Relaxed point defects in GaSiS (R-3m)

Each is one defect in a periodic cell, named by the atoms that it adds and removes. Nearby atoms may have rearranged, and its site needn't be the most stable one. Unless it was free, the lattice is the bulk crystal's, which may come from another functional.

One interstitial S atom (Ga16S17Si16, charge -1, atomic moments summing to 0.6 μB), loosely relaxed in r2SCAN+rVV10:
49
Lattice="1.8507 -9.6165 0 -9.2535 -3.2055 0 0 -4.274 -10.7775" pbc="T T T"
Si -3.563 -12.874 -10.769
Si -5.477 -15.963 -10.406
Si -1.845 -9.669 -10.409
Si 0.033 -6.398 -10.39
Si -7.398 -12.84 -10.302
Si 0.031 -12.824 -10.313
Si -5.513 -9.575 -10.323
Si -3.667 -6.404 -10.334
S -2.883 -13.289 -8.783
Ga -1.897 -9.737 -8.006
Ga 0.023 -6.411 -7.991
Ga -7.319 -6.293 -8
Ga 0.002 -12.952 -7.88
Ga -7.556 -12.864 -7.904
Ga -4.633 -12.292 -7.909
Ga -5.592 -9.446 -7.921
Ga -3.597 -6.337 -7.895
S -1.755 -7.616 -7.056
S -7.412 -10.668 -6.975
S 0.178 -4.276 -7.045
S -0.109 -10.777 -6.937
S -5.528 -7.331 -6.937
S -5.823 -13.939 -6.756
S -3.795 -10.426 -6.784
S -3.114 -4.617 -6.515
S -3.661 -12.891 -3.96
S 0.107 -6.343 -3.95
S -1.769 -9.618 -3.911
S -7.369 -12.783 -3.8
S -5.52 -9.592 -3.817
S -7.351 -6.393 -3.799
S -3.668 -6.434 -3.791
S -1.784 -3.18 -3.797
Ga -3.634 -10.755 -2.993
Ga -1.714 -7.449 -2.975
Ga 0.039 -10.663 -2.802
Ga -7.376 -10.638 -2.816
Ga -3.66 -4.271 -2.85
Ga 0.058 -4.269 -2.809
Ga -7.349 -4.249 -2.822
Ga -5.526 -7.477 -2.732
Si -3.624 -10.782 -0.639
Si -1.698 -7.459 -0.622
Si -7.386 -10.681 -0.417
Si -3.67 -4.255 -0.441
Si 0.023 -4.28 -0.405
Si -7.361 -4.24 -0.418
Si -1.831 -1.052 -0.419
Si -5.54 -7.468 -0.312

Ga in place of one S atom (Ga17S15Si16, charge +1), relaxed in r2SCAN+rVV10:
48
Lattice="1.8507 -9.6165 0 -9.2535 -3.2055 0 0 -4.274 -10.7775" pbc="T T T"
Si -5.608 -16.072 -10.377
Si -5.568 -9.621 -10.358
Si -7.425 -12.837 -10.346
Si -3.758 -12.804 -10.339
Si -0.11 -12.781 -10.326
Si -1.909 -9.605 -10.327
Si -3.712 -6.411 -10.337
Si -0.012 -6.38 -10.35
Ga -7.402 -12.962 -7.963
Ga -5.499 -9.68 -7.962
Ga 0.205 -6.648 -7.952
Ga -7.089 -6.482 -7.994
Ga -3.729 -12.825 -7.944
Ga -0.178 -12.72 -7.896
Ga -1.878 -9.603 -7.934
Ga -3.594 -6.38 -7.949
Ga -0.056 -4.256 -7.191
S -5.554 -14.022 -6.953
S -7.277 -10.85 -6.921
S -3.692 -10.712 -6.901
S -0.068 -10.614 -6.903
S -5.381 -7.548 -6.933
S -1.761 -7.44 -6.921
S -3.798 -4.274 -6.91
S -3.757 -6.382 -3.853
S -7.44 -12.807 -3.821
S -3.736 -12.801 -3.818
S -5.582 -9.623 -3.781
S -1.885 -9.608 -3.767
S -7.458 -6.426 -3.848
S -0.033 -6.387 -3.776
S -1.861 -3.195 -3.796
Ga -7.435 -4.279 -2.857
Ga -7.432 -10.69 -2.784
Ga -3.734 -10.69 -2.778
Ga -0.011 -10.668 -2.783
Ga -5.589 -7.467 -2.829
Ga -1.924 -7.449 -2.827
Ga -3.737 -4.264 -2.822
Ga -0.025 -4.258 -2.761
Si -7.409 -4.303 -0.463
Si -7.474 -10.702 -0.383
Si -3.724 -10.676 -0.352
Si -5.596 -7.477 -0.427
Si -1.928 -7.449 -0.445
Si -3.732 -4.26 -0.423
Si -0.038 -4.284 -0.35
Si -1.88 -1.031 -0.376

Ga in place of one S atom (Ga17S15Si16, charge +3), loosely relaxed in r2SCAN+rVV10:
48
Lattice="1.8507 -9.6165 0 -9.2535 -3.2055 0 0 -4.274 -10.7775" pbc="T T T"
Si -5.556 -16.033 -10.492
Si 0.01 -12.842 -10.533
Si -5.547 -9.634 -10.364
Si -3.71 -6.427 -10.393
Si 0.008 -6.305 -10.375
Si -7.364 -12.837 -10.318
Si -3.709 -12.822 -10.343
Si -1.884 -9.619 -10.295
Ga -0.336 -12.679 -8.184
Ga -7.039 -6.249 -8.157
Ga -5.574 -9.648 -7.967
Ga -0.003 -6.654 -8.01
Ga -3.65 -6.44 -7.994
Ga -7.377 -12.931 -7.935
Ga -3.752 -12.8 -7.932
Ga -1.939 -9.687 -7.9
S -5.532 -7.489 -6.958
S -5.534 -13.987 -6.878
S -0.016 -10.769 -6.94
S -7.419 -10.749 -6.942
S -3.764 -10.721 -6.866
S -1.847 -7.519 -6.905
S -3.685 -4.301 -6.947
Ga -0.584 -4.578 -5.718
S -7.394 -12.784 -3.904
S -3.68 -12.807 -3.863
S -5.521 -9.6 -3.901
S -1.838 -9.563 -3.882
S -3.745 -6.396 -3.88
S -7.463 -6.435 -3.793
S -1.769 -3.269 -3.785
S -0.029 -6.29 -3.724
Ga -7.321 -10.665 -2.892
Ga -3.671 -10.667 -2.872
Ga 0.015 -10.602 -2.908
Ga -7.4 -4.243 -2.885
Ga -5.556 -7.507 -2.84
Ga -1.942 -7.457 -2.827
Ga -3.745 -4.308 -2.827
Ga 0.051 -4.215 -2.571
Si -3.681 -10.658 -0.458
Si -7.401 -10.647 -0.49
Si -7.364 -4.289 -0.478
Si -1.876 -1.11 -0.498
Si -5.549 -7.484 -0.43
Si -1.89 -7.45 -0.428
Si -3.704 -4.288 -0.425
Si 0.003 -4.252 -0.196

Ga in place of one S atom (Ga17S15Si16, charge -3), loosely relaxed in r2SCAN+rVV10:
48
Lattice="1.8507 -9.6165 0 -9.2535 -3.2055 0 0 -4.274 -10.7775" pbc="T T T"
Si -7.433 -12.84 -10.39
Si -3.71 -12.825 -10.4
Si -5.575 -9.623 -10.359
Si -1.855 -9.634 -10.428
Si -3.713 -6.407 -10.381
Si -5.573 -16.014 -10.275
Si -0.021 -6.459 -10.317
Si -0.021 -12.822 -10.249
Ga -3.739 -12.875 -8.011
Ga -7.414 -12.833 -7.984
Ga -5.549 -9.644 -7.961
Ga -1.839 -9.625 -8.034
Ga -3.723 -6.451 -7.981
Ga -0.017 -6.181 -7.869
Ga 0.225 -12.977 -7.8
Ga -7.675 -6.572 -7.804
S -5.56 -13.847 -7.01
S -7.36 -10.743 -7.02
S -3.674 -10.728 -7.039
S -0.035 -10.628 -7.014
S -1.9 -7.556 -7.048
S -5.503 -7.537 -7.003
S -3.792 -4.316 -7.032
Ga -0.007 -4.367 -6.238
S -1.846 -9.614 -3.856
S -0.006 -6.411 -3.922
S -7.406 -12.827 -3.81
S -3.724 -12.799 -3.828
S -5.564 -9.613 -3.81
S -7.385 -6.359 -3.811
S -3.721 -6.393 -3.825
S -1.891 -3.167 -3.79
Ga 0.001 -4.285 -2.891
Ga -7.433 -10.695 -2.785
Ga -3.696 -10.667 -2.807
Ga -0.016 -10.65 -2.765
Ga -5.56 -7.468 -2.81
Ga -1.826 -7.48 -2.838
Ga -3.735 -4.26 -2.808
Ga -7.402 -4.239 -2.747
Si -0.009 -4.27 -0.494
Si -7.427 -10.722 -0.395
Si -3.741 -10.702 -0.425
Si -5.578 -7.484 -0.429
Si -1.827 -7.515 -0.437
Si -7.446 -4.257 -0.365
Si -3.728 -4.279 -0.428
Si -1.845 -1.047 -0.383

Ga in place of one S atom (Ga17S15Si16, charge +2, atomic moments summing to 0.5 μB), loosely relaxed in r2SCAN+rVV10:
48
Lattice="1.8507 -9.6165 0 -9.2535 -3.2055 0 0 -4.274 -10.7775" pbc="T T T"
Si 0.025 -12.83 -10.51
Si -5.556 -16.057 -10.442
Si -5.543 -9.615 -10.364
Si -3.697 -6.408 -10.394
Si 0.025 -6.351 -10.392
Si -7.367 -12.82 -10.337
Si -3.718 -12.834 -10.336
Si -1.866 -9.61 -10.32
Ga -0.288 -12.662 -8.166
Ga -5.546 -9.637 -7.962
Ga -7.242 -6.427 -8.046
Ga -3.667 -6.43 -8.005
Ga 0.098 -6.339 -7.99
Ga -7.386 -12.868 -7.946
Ga -3.786 -12.824 -7.935
Ga -1.894 -9.648 -7.925
S -7.393 -10.707 -6.956
S -1.801 -7.456 -6.987
S -3.692 -4.28 -6.967
S -5.577 -13.996 -6.912
S -3.726 -10.711 -6.903
S -0.007 -10.735 -6.943
S -5.495 -7.5 -6.947
Ga -1.029 -4.984 -5.77
S -7.377 -12.785 -3.883
S -3.666 -12.802 -3.866
S -5.51 -9.592 -3.877
S -3.699 -6.389 -3.854
S -1.835 -9.569 -3.847
S -7.419 -6.426 -3.834
S -1.796 -3.224 -3.781
S -0.005 -6.35 -3.721
Ga -7.303 -10.676 -2.859
Ga 0.028 -10.611 -2.875
Ga -7.375 -4.259 -2.893
Ga -3.676 -10.675 -2.846
Ga -5.545 -7.483 -2.836
Ga -1.905 -7.47 -2.793
Ga -3.718 -4.279 -2.814
Ga 0.058 -4.212 -2.667
Si -7.374 -10.649 -0.463
Si -7.37 -4.29 -0.495
Si -1.848 -1.095 -0.478
Si -3.694 -10.675 -0.432
Si -5.54 -7.469 -0.428
Si -1.889 -7.462 -0.399
Si -3.697 -4.273 -0.42
Si 0.01 -4.262 -0.287

Ga in place of one S atom (Ga17S15Si16, charge -2, atomic moments summing to 0.5 μB), relaxed in r2SCAN+rVV10:
48
Lattice="1.8507 -9.6165 0 -9.2535 -3.2055 0 0 -4.274 -10.7775" pbc="T T T"
Si -7.423 -12.84 -10.383
Si -3.711 -12.82 -10.415
Si -5.57 -9.622 -10.358
Si -1.861 -9.631 -10.412
Si -3.709 -6.409 -10.372
Si -5.55 -16.017 -10.275
Si -0.034 -12.816 -10.274
Si -0.014 -6.449 -10.27
Ga -7.405 -12.869 -7.983
Ga -3.737 -12.852 -8.026
Ga -5.557 -9.649 -7.957
Ga -1.879 -9.639 -8.022
Ga -3.692 -6.438 -7.973
Ga 0.044 -12.875 -7.82
Ga -7.479 -6.479 -7.818
Ga -0.011 -6.391 -7.813
S -5.53 -13.846 -6.993
S -7.344 -10.793 -6.979
S -3.694 -10.733 -7.011
S -0.058 -10.613 -6.993
S -1.91 -7.587 -6.991
S -5.465 -7.533 -6.98
S -3.818 -4.305 -7.001
Ga -0.012 -4.324 -6.64
S 0 -6.403 -3.865
S -7.415 -12.817 -3.807
S -3.738 -12.81 -3.814
S -5.562 -9.606 -3.813
S -1.842 -9.617 -3.838
S -7.42 -6.369 -3.828
S -3.724 -6.386 -3.847
S -1.874 -3.181 -3.811
Ga -7.411 -10.689 -2.78
Ga -3.697 -10.671 -2.809
Ga -0.003 -10.664 -2.762
Ga -5.57 -7.456 -2.831
Ga -1.854 -7.471 -2.847
Ga -3.732 -4.26 -2.817
Ga -0.007 -4.274 -2.835
Ga -7.427 -4.249 -2.747
Si -1.84 -7.496 -0.458
Si -7.419 -10.721 -0.382
Si -3.727 -10.699 -0.427
Si -5.579 -7.477 -0.44
Si -7.444 -4.264 -0.351
Si -3.723 -4.275 -0.429
Si -0.01 -4.263 -0.445
Si -1.837 -1.058 -0.365

Si in place of one Ga atom (Ga15S16Si17, charge -1), relaxed in r2SCAN+rVV10:
48
Lattice="1.8507 -9.6165 0 -9.2535 -3.2055 0 0 -4.274 -10.7775" pbc="T T T"
Si -5.532 -16.021 -10.359
Si -7.4 -12.812 -10.393
Si -3.702 -12.808 -10.356
Si -0.002 -12.814 -10.371
Si -5.556 -9.621 -10.358
Si -3.696 -6.417 -10.374
Si 0.017 -6.404 -10.411
Si -1.845 -9.612 -10.281
Ga -7.404 -12.831 -7.99
Ga -3.71 -12.826 -7.961
Ga 0.007 -12.828 -7.978
Ga -5.557 -9.633 -7.968
Ga -7.399 -6.416 -7.968
Ga -3.694 -6.42 -7.98
Ga 0.004 -6.432 -8.01
Ga -1.861 -9.645 -7.906
S -5.557 -13.897 -6.955
S -7.414 -10.702 -6.959
S -5.545 -7.491 -6.971
S -1.84 -7.48 -6.955
S -3.692 -4.283 -6.967
S 0.005 -4.299 -6.982
S -3.723 -10.707 -6.916
S 0.016 -10.704 -6.938
S -3.747 -6.455 -3.899
S -7.369 -12.775 -3.797
S -3.626 -12.804 -3.795
S -5.535 -9.597 -3.797
S -1.83 -9.604 -3.8
S -7.388 -6.359 -3.787
S 0.031 -6.37 -3.816
S -1.748 -3.156 -3.836
Ga -5.627 -7.414 -2.855
Ga -7.317 -4.308 -2.856
Ga -7.358 -10.655 -2.802
Ga -3.661 -10.69 -2.823
Ga 0.042 -10.634 -2.822
Ga -1.895 -7.372 -2.806
Ga -3.57 -4.385 -2.795
Si -0.952 -4.803 -2.525
Si -5.544 -7.472 -0.45
Si -7.393 -10.684 -0.41
Si -3.689 -10.666 -0.422
Si -1.854 -7.452 -0.407
Si -7.382 -4.252 -0.449
Si -3.692 -4.29 -0.396
Si -0.021 -4.28 -0.436
Si -1.849 -1.06 -0.429

Si in place of one Ga atom (Ga15S16Si17, charge -3), loosely relaxed in r2SCAN+rVV10:
48
Lattice="1.8507 -9.6165 0 -9.2535 -3.2055 0 0 -4.274 -10.7775" pbc="T T T"
Si -1.757 -9.564 -10.455
Si -3.631 -12.777 -10.389
Si 0.032 -12.827 -10.398
Si -5.502 -9.609 -10.38
Si -3.689 -6.405 -10.388
Si -5.573 -15.987 -10.319
Si 0.008 -6.365 -10.261
Si -7.342 -12.87 -10.223
Ga -1.81 -9.624 -8.061
Ga -3.662 -12.85 -7.994
Ga 0.027 -12.815 -7.996
Ga -5.499 -9.639 -7.997
Ga -3.716 -6.434 -8.009
Ga -7.296 -12.866 -7.874
Ga -7.391 -6.403 -7.935
Ga 0.002 -6.387 -7.888
S -7.336 -10.676 -6.959
S -3.642 -10.711 -6.988
S 0.009 -10.672 -6.974
S -1.888 -7.516 -6.995
S -3.672 -4.307 -6.981
S -5.532 -7.517 -6.949
S 0.012 -4.228 -6.888
S -5.438 -13.926 -6.843
S -0.022 -7.261 -4.312
S -2.225 -3.028 -4.075
S -7.441 -12.985 -3.789
S -5.601 -9.531 -3.785
S -3.688 -6.352 -3.815
S -3.881 -12.84 -3.707
S -2.034 -9.669 -3.719
S -7.4 -6.431 -3.623
Ga -0.033 -10.754 -2.91
Ga -1.771 -7.467 -2.947
Ga -3.71 -4.178 -2.891
Ga -3.845 -10.707 -2.767
Ga -5.481 -7.437 -2.78
Ga -7.75 -9.79 -2.735
Si 0.242 -4.51 -2.663
Ga -7.575 -4.282 -2.72
Si -7.395 -10.663 -0.475
Si -1.782 -7.437 -0.51
Si -3.662 -4.255 -0.484
Si -1.833 -1.082 -0.469
Si -3.717 -10.667 -0.382
Si -5.546 -7.498 -0.378
Si -7.394 -4.247 -0.341
Si 0.172 -4.195 -0.341

Si in place of one Ga atom (Ga15S16Si17, charge -5), loosely relaxed in r2SCAN+rVV10:
48
Lattice="1.8507 -9.6165 0 -9.2535 -3.2055 0 0 -4.274 -10.7775" pbc="T T T"
Si -5.574 -16.152 -10.407
Si -3.743 -12.881 -10.353
Si 0.006 -12.934 -10.365
Si -0.015 -6.557 -10.423
Si -3.696 -6.458 -10.395
Si -5.571 -9.678 -10.345
Si -1.89 -9.686 -10.261
Si -7.396 -12.869 -10.21
Ga -0.812 -6.016 -8.23
Ga -3.737 -12.864 -7.957
Ga 0.001 -12.944 -7.958
Ga -7.355 -6.528 -7.998
Ga -3.299 -6.23 -8.049
Ga -7.378 -12.761 -7.856
Ga -5.633 -9.684 -7.94
Ga -1.881 -9.669 -7.88
S -5.484 -7.525 -7.096
S -5.536 -13.993 -7
S 0.009 -10.732 -6.983
S -3.739 -10.766 -6.944
S -7.347 -10.73 -6.882
S -3.766 -4.229 -6.879
S 0.056 -4.226 -6.895
S -1.907 -7.706 -6.744
S -6.751 -6.048 -4.297
S -5.488 -9.554 -3.865
S -2.037 -3.177 -3.923
S -7.408 -12.893 -3.786
S -1.863 -9.568 -3.756
S -0.149 -6.355 -3.844
S -3.726 -12.713 -3.737
S -3.625 -6.393 -3.711
Ga 0.04 -10.76 -2.925
Ga -5.663 -7.407 -2.862
Ga -7.446 -4.369 -2.943
Ga -3.717 -10.614 -2.793
Ga -3.696 -4.222 -2.833
Ga -1.828 -7.444 -2.749
Si 0.431 -4.376 -2.735
Ga -7.437 -9.641 -2.501
Si -7.427 -4.406 -0.512
Si -1.848 -1.159 -0.543
Si -7.406 -10.704 -0.359
Si -3.729 -10.743 -0.413
Si -5.596 -7.531 -0.434
Si -1.859 -7.541 -0.36
Si -0.024 -4.467 -0.408
Si -3.718 -4.338 -0.42

Si in place of one Ga atom (Ga15S16Si17, charge -4, atomic moments summing to 0.5 μB), loosely relaxed in r2SCAN+rVV10:
48
Lattice="1.8507 -9.6165 0 -9.2535 -3.2055 0 0 -4.274 -10.7775" pbc="T T T"
Si -0.002 -6.477 -10.452
Si 0.001 -12.877 -10.361
Si -1.821 -9.636 -10.418
Si -3.678 -6.408 -10.402
Si -5.551 -16.056 -10.316
Si -3.701 -12.864 -10.335
Si -5.533 -9.641 -10.339
Si -7.404 -12.849 -10.227
Ga -0.906 -5.958 -8.281
Ga -0.011 -12.959 -7.951
Ga -1.804 -9.649 -8.002
Ga -3.446 -6.287 -8.018
Ga -3.722 -12.866 -7.94
Ga -7.367 -12.754 -7.857
Ga -5.597 -9.675 -7.934
Ga -7.351 -6.477 -7.927
S -3.655 -10.731 -7.032
S 0.025 -10.712 -7
S -5.482 -7.51 -7.018
S -5.515 -13.964 -6.941
S -7.302 -10.722 -6.89
S -3.776 -4.242 -6.854
S 0.067 -4.202 -6.89
S -1.916 -7.702 -6.839
S -5.446 -9.553 -3.88
S -0.236 -6.574 -3.936
S -1.929 -3.154 -3.863
S -3.735 -12.793 -3.788
S -7.425 -12.749 -3.752
S -1.921 -9.621 -3.832
S -3.745 -6.37 -3.778
S -7.294 -6.243 -3.766
Ga 0.007 -10.703 -2.924
Ga -3.699 -10.692 -2.824
Ga -5.581 -7.469 -2.779
Ga -1.932 -7.519 -2.831
Si 0.663 -4.731 -2.79
Ga -7.464 -4.152 -2.785
Ga -3.646 -4.196 -2.84
Ga -7.408 -10.053 -2.669
Si -1.841 -1.084 -0.552
Si 0.063 -4.346 -0.511
Si -7.395 -10.689 -0.357
Si -3.717 -10.714 -0.43
Si -5.572 -7.522 -0.375
Si -1.86 -7.524 -0.43
Si -7.392 -4.291 -0.404
Si -3.703 -4.283 -0.442

Si in place of one S atom (Ga16S15Si17, charge -2), relaxed in r2SCAN+rVV10:
48
Lattice="1.8507 -9.6165 0 -9.2535 -3.2055 0 0 -4.274 -10.7775" pbc="T T T"
Si -7.422 -12.823 -10.383
Si -3.705 -12.813 -10.387
Si -5.568 -9.611 -10.358
Si -1.851 -9.615 -10.405
Si -3.706 -6.402 -10.371
Si -5.556 -16.007 -10.288
Si -0.016 -12.809 -10.274
Si -0.012 -6.438 -10.311
Ga -3.729 -12.852 -7.998
Ga -7.411 -12.828 -7.982
Ga -5.557 -9.629 -7.96
Ga -1.84 -9.61 -8.011
Ga -3.715 -6.432 -7.974
Ga -7.578 -6.511 -7.854
Ga -0.008 -6.263 -7.881
Ga 0.128 -12.919 -7.845
S -5.554 -13.862 -7.003
S -7.371 -10.733 -6.996
S -3.681 -10.708 -7.019
S -0.027 -10.638 -6.999
S -5.516 -7.509 -6.993
S -1.882 -7.526 -7.013
S -3.776 -4.299 -7.001
Si -0.014 -4.316 -6.538
S 0.001 -6.41 -3.856
S -7.409 -12.813 -3.811
S -3.723 -12.792 -3.818
S -5.562 -9.598 -3.804
S -1.849 -9.602 -3.828
S -7.388 -6.355 -3.813
S -3.706 -6.383 -3.82
S -1.883 -3.163 -3.799
Ga 0.001 -4.26 -2.868
Ga -7.417 -10.685 -2.783
Ga -3.701 -10.661 -2.8
Ga -0.007 -10.653 -2.769
Ga -5.555 -7.451 -2.81
Ga -1.837 -7.467 -2.82
Ga -7.408 -4.238 -2.76
Ga -3.725 -4.247 -2.806
Si -0.005 -4.258 -0.469
Si -7.416 -10.702 -0.39
Si -3.724 -10.687 -0.416
Si -5.567 -7.471 -0.425
Si -1.834 -7.49 -0.427
Si -7.434 -4.251 -0.37
Si -3.719 -4.268 -0.423
Si -1.842 -1.044 -0.381

Si in place of one S atom (Ga16S15Si17, charge -1, atomic moments summing to 0.4 μB), relaxed in r2SCAN+rVV10:
48
Lattice="1.8507 -9.6165 0 -9.2535 -3.2055 0 0 -4.274 -10.7775" pbc="T T T"
Si -7.41 -12.826 -10.37
Si -3.706 -12.807 -10.39
Si -5.564 -9.611 -10.359
Si -1.862 -9.617 -10.385
Si -3.703 -6.402 -10.363
Si -5.542 -16.012 -10.302
Si -0.027 -12.809 -10.311
Si -0.009 -6.429 -10.287
Ga -7.405 -12.851 -7.975
Ga -3.731 -12.831 -8
Ga -5.555 -9.629 -7.961
Ga -1.878 -9.622 -7.996
Ga -3.693 -6.417 -7.968
Ga -0.009 -12.829 -7.881
Ga -7.411 -6.429 -7.874
Ga -0.002 -6.429 -7.851
S -5.535 -13.853 -6.973
S -7.357 -10.76 -6.964
S -3.7 -10.711 -6.988
S -0.047 -10.629 -6.977
S -5.487 -7.505 -6.966
S -1.892 -7.546 -6.968
S -3.785 -4.281 -6.979
Si -0.008 -4.286 -6.888
S -7.405 -12.806 -3.811
S -3.728 -12.799 -3.807
S -5.567 -9.599 -3.809
S -1.85 -9.61 -3.816
S -7.42 -6.376 -3.809
S -3.71 -6.384 -3.84
S 0.003 -6.391 -3.812
S -1.867 -3.174 -3.804
Ga -7.405 -10.682 -2.777
Ga -3.706 -10.663 -2.8
Ga 0.006 -10.654 -2.774
Ga -5.557 -7.454 -2.822
Ga -1.86 -7.466 -2.827
Ga -3.724 -4.258 -2.813
Ga -0.012 -4.255 -2.802
Ga -7.42 -4.247 -2.763
Si -7.41 -10.701 -0.383
Si -3.712 -10.68 -0.414
Si -5.567 -7.468 -0.43
Si -1.849 -7.476 -0.442
Si -7.433 -4.259 -0.364
Si -3.716 -4.264 -0.422
Si -0.007 -4.261 -0.414
Si -1.838 -1.056 -0.375

S in place of one Ga atom (Ga15S17Si16, charge +1), loosely relaxed in r2SCAN+rVV10:
48
Lattice="1.8507 -9.6165 0 -9.2535 -3.2055 0 0 -4.274 -10.7775" pbc="T T T"
Si -7.465 -12.788 -10.476
Si -5.598 -16.006 -10.367
Si -3.736 -12.782 -10.382
Si -0.014 -12.75 -10.323
Si -1.964 -9.656 -10.276
Si -5.629 -9.636 -10.291
Si -3.739 -6.387 -10.318
Si -0.027 -6.292 -10.267
Ga -7.454 -12.803 -8.033
Ga -3.725 -12.796 -7.979
Ga -7.448 -6.422 -7.962
Ga -0.025 -12.812 -7.927
Ga -5.581 -9.629 -7.908
Ga -1.875 -9.627 -7.876
Ga -3.74 -6.398 -7.926
Ga -0.03 -6.396 -7.865
S -5.598 -13.869 -7.044
S -5.589 -7.48 -6.957
S -7.431 -10.714 -6.945
S -3.73 -10.693 -6.915
S 0.004 -10.675 -6.94
S -1.895 -7.48 -6.934
S -3.737 -4.251 -6.948
S -0.033 -4.254 -6.908
S 0.07 -6.744 -4.079
S -7.065 -6.264 -4.078
S -7.31 -12.927 -3.844
S -3.606 -12.796 -3.818
S -1.804 -9.695 -3.814
S -5.491 -9.633 -3.838
S -3.562 -6.414 -3.833
S -1.764 -3.247 -3.515
Ga -7.386 -10.741 -2.957
Ga -1.697 -7.507 -2.912
Ga -5.5 -7.438 -2.949
Ga -7.289 -4.367 -2.897
Ga -3.658 -10.695 -2.826
Ga 0.08 -10.581 -2.763
Ga -3.752 -4.365 -2.756
S -0.179 -4.16 -2.507
Si -7.414 -10.691 -0.541
Si -5.553 -7.452 -0.533
Si -1.832 -7.47 -0.498
Si -7.402 -4.287 -0.476
Si -3.714 -10.676 -0.437
Si -3.758 -4.282 -0.376
Si -0.141 -4.188 -0.36
Si -1.872 -1.025 -0.384

S in place of one Ga atom (Ga15S17Si16, charge -1), loosely relaxed in r2SCAN+rVV10:
48
Lattice="1.8507 -9.6165 0 -9.2535 -3.2055 0 0 -4.274 -10.7775" pbc="T T T"
Si -1.76 -9.564 -10.487
Si 0.018 -12.853 -10.398
Si -3.603 -12.796 -10.364
Si -5.492 -9.611 -10.382
Si -3.689 -6.432 -10.393
Si -5.539 -15.959 -10.341
Si -7.305 -12.887 -10.294
Si 0.013 -6.305 -10.214
Ga -1.797 -9.58 -8.068
Ga -3.64 -12.83 -7.979
Ga 0.029 -12.83 -7.987
Ga -5.503 -9.617 -7.992
Ga -7.398 -6.383 -7.95
Ga -3.698 -6.436 -8.008
Ga -7.345 -12.85 -7.921
Ga 0.011 -6.366 -7.84
S -7.339 -10.695 -6.968
S -3.625 -10.671 -7.02
S 0.007 -10.674 -7.004
S -5.548 -7.487 -6.971
S -1.863 -7.497 -6.966
S -3.665 -4.317 -6.988
S -5.482 -13.878 -6.912
S 0.022 -4.219 -6.883
S -2.307 -3.035 -4.175
S -0.051 -6.769 -4.112
S -7.459 -12.931 -3.795
S -3.885 -12.845 -3.784
S -5.628 -9.639 -3.807
S -1.992 -9.635 -3.795
S -3.78 -6.421 -3.809
S -7.46 -6.436 -3.491
Ga -0.115 -10.825 -2.908
Ga -7.57 -10.721 -2.908
Ga -1.814 -7.488 -2.923
Ga -3.744 -4.206 -2.935
Ga -3.78 -10.715 -2.818
Ga -5.494 -7.57 -2.739
Ga -7.509 -4.207 -2.687
S 0.181 -4.006 -2.402
Si -7.409 -10.698 -0.485
Si -1.783 -7.448 -0.507
Si -3.665 -4.267 -0.523
Si -1.84 -1.105 -0.476
Si -3.681 -10.66 -0.425
Si -5.492 -7.502 -0.366
Si -7.38 -4.227 -0.319
Si 0.195 -4.15 -0.246

S in place of one Ga atom (Ga15S17Si16, charge -3), relaxed in r2SCAN+rVV10:
48
Lattice="1.8507 -9.6165 0 -9.2535 -3.2055 0 0 -4.274 -10.7775" pbc="T T T"
Si -5.559 -16.065 -10.377
Si 0.02 -12.852 -10.353
Si -7.37 -12.825 -10.414
Si -3.692 -12.802 -10.413
Si -5.505 -9.616 -10.419
Si -3.67 -6.438 -10.385
Si -1.88 -9.625 -10.274
Si 0.001 -6.365 -10.152
Ga -7.374 -12.827 -8.038
Ga -3.715 -12.81 -8.017
Ga 0.021 -12.826 -7.956
Ga -5.516 -9.647 -8.027
Ga -3.679 -6.457 -8.008
Ga -7.433 -6.435 -7.973
Ga -1.896 -9.619 -7.912
Ga 0 -6.351 -7.801
S -5.543 -13.895 -6.991
S -7.348 -10.711 -6.971
S 0.015 -10.653 -6.998
S -5.54 -7.516 -7.014
S -3.727 -4.308 -7.033
S -3.723 -10.719 -6.899
S -1.871 -7.488 -6.883
S -0.002 -4.217 -6.819
S -2.395 -2.921 -4.327
S -7.007 -6.266 -4.137
S 0.07 -6.669 -3.972
S -7.381 -12.958 -3.78
S -5.55 -9.639 -3.756
S -3.567 -6.396 -3.784
S -3.828 -12.799 -3.678
S -1.877 -9.586 -3.661
Ga -3.632 -4.184 -2.952
Ga -7.462 -10.765 -2.875
Ga -5.529 -7.403 -2.924
Ga 0.062 -10.947 -2.847
Ga -3.696 -10.686 -2.78
Ga -1.7 -7.425 -2.823
Ga -7.454 -4.504 -2.817
S -0.363 -3.775 -2.189
Si -7.402 -10.705 -0.458
Si -5.541 -7.468 -0.513
Si -3.648 -4.276 -0.519
Si -3.696 -10.698 -0.387
Si -1.805 -7.455 -0.411
Si -7.43 -4.338 -0.405
Si -1.806 -1.103 -0.43
Si -0.037 -4.209 -0.215

S in place of one Ga atom (Ga15S17Si16, charge -2, atomic moments summing to 0.6 μB), loosely relaxed in r2SCAN+rVV10:
48
Lattice="1.8507 -9.6165 0 -9.2535 -3.2055 0 0 -4.274 -10.7775" pbc="T T T"
Si -5.558 -16.036 -10.369
Si -7.362 -12.855 -10.377
Si 0.012 -12.851 -10.37
Si -3.676 -12.802 -10.391
Si -5.526 -9.625 -10.388
Si -1.849 -9.611 -10.375
Si -3.689 -6.433 -10.377
Si -0.001 -6.35 -10.172
Ga -7.379 -12.824 -7.994
Ga -3.689 -12.822 -8
Ga 0.018 -12.833 -7.969
Ga -5.519 -9.635 -7.997
Ga -1.854 -9.606 -7.985
Ga -7.425 -6.42 -7.97
Ga -3.698 -6.443 -7.995
Ga -0.005 -6.358 -7.813
S -5.533 -13.887 -6.977
S -7.357 -10.699 -6.956
S -3.679 -10.7 -6.954
S 0.009 -10.672 -6.998
S -5.553 -7.503 -6.984
S -3.707 -4.304 -7
S -1.876 -7.497 -6.917
S 0.002 -4.218 -6.845
S -2.284 -3.023 -4.17
S 0.029 -6.679 -3.998
S -7.119 -6.334 -3.978
S -7.408 -12.95 -3.793
S -5.565 -9.638 -3.776
S -3.63 -6.404 -3.795
S -3.83 -12.81 -3.734
S -1.917 -9.61 -3.73
Ga -7.489 -10.75 -2.892
Ga -0.018 -10.846 -2.859
Ga -5.508 -7.455 -2.862
Ga -1.737 -7.454 -2.861
Ga -3.711 -4.208 -2.916
Ga -3.724 -10.697 -2.791
Ga -7.464 -4.42 -2.785
S -0.036 -3.754 -2.299
Si -7.408 -10.71 -0.474
Si -5.538 -7.485 -0.462
Si -1.81 -7.467 -0.453
Si -3.688 -4.277 -0.494
Si -3.699 -10.685 -0.398
Si -7.421 -4.304 -0.385
Si -1.826 -1.105 -0.432
Si 0.035 -4.187 -0.252
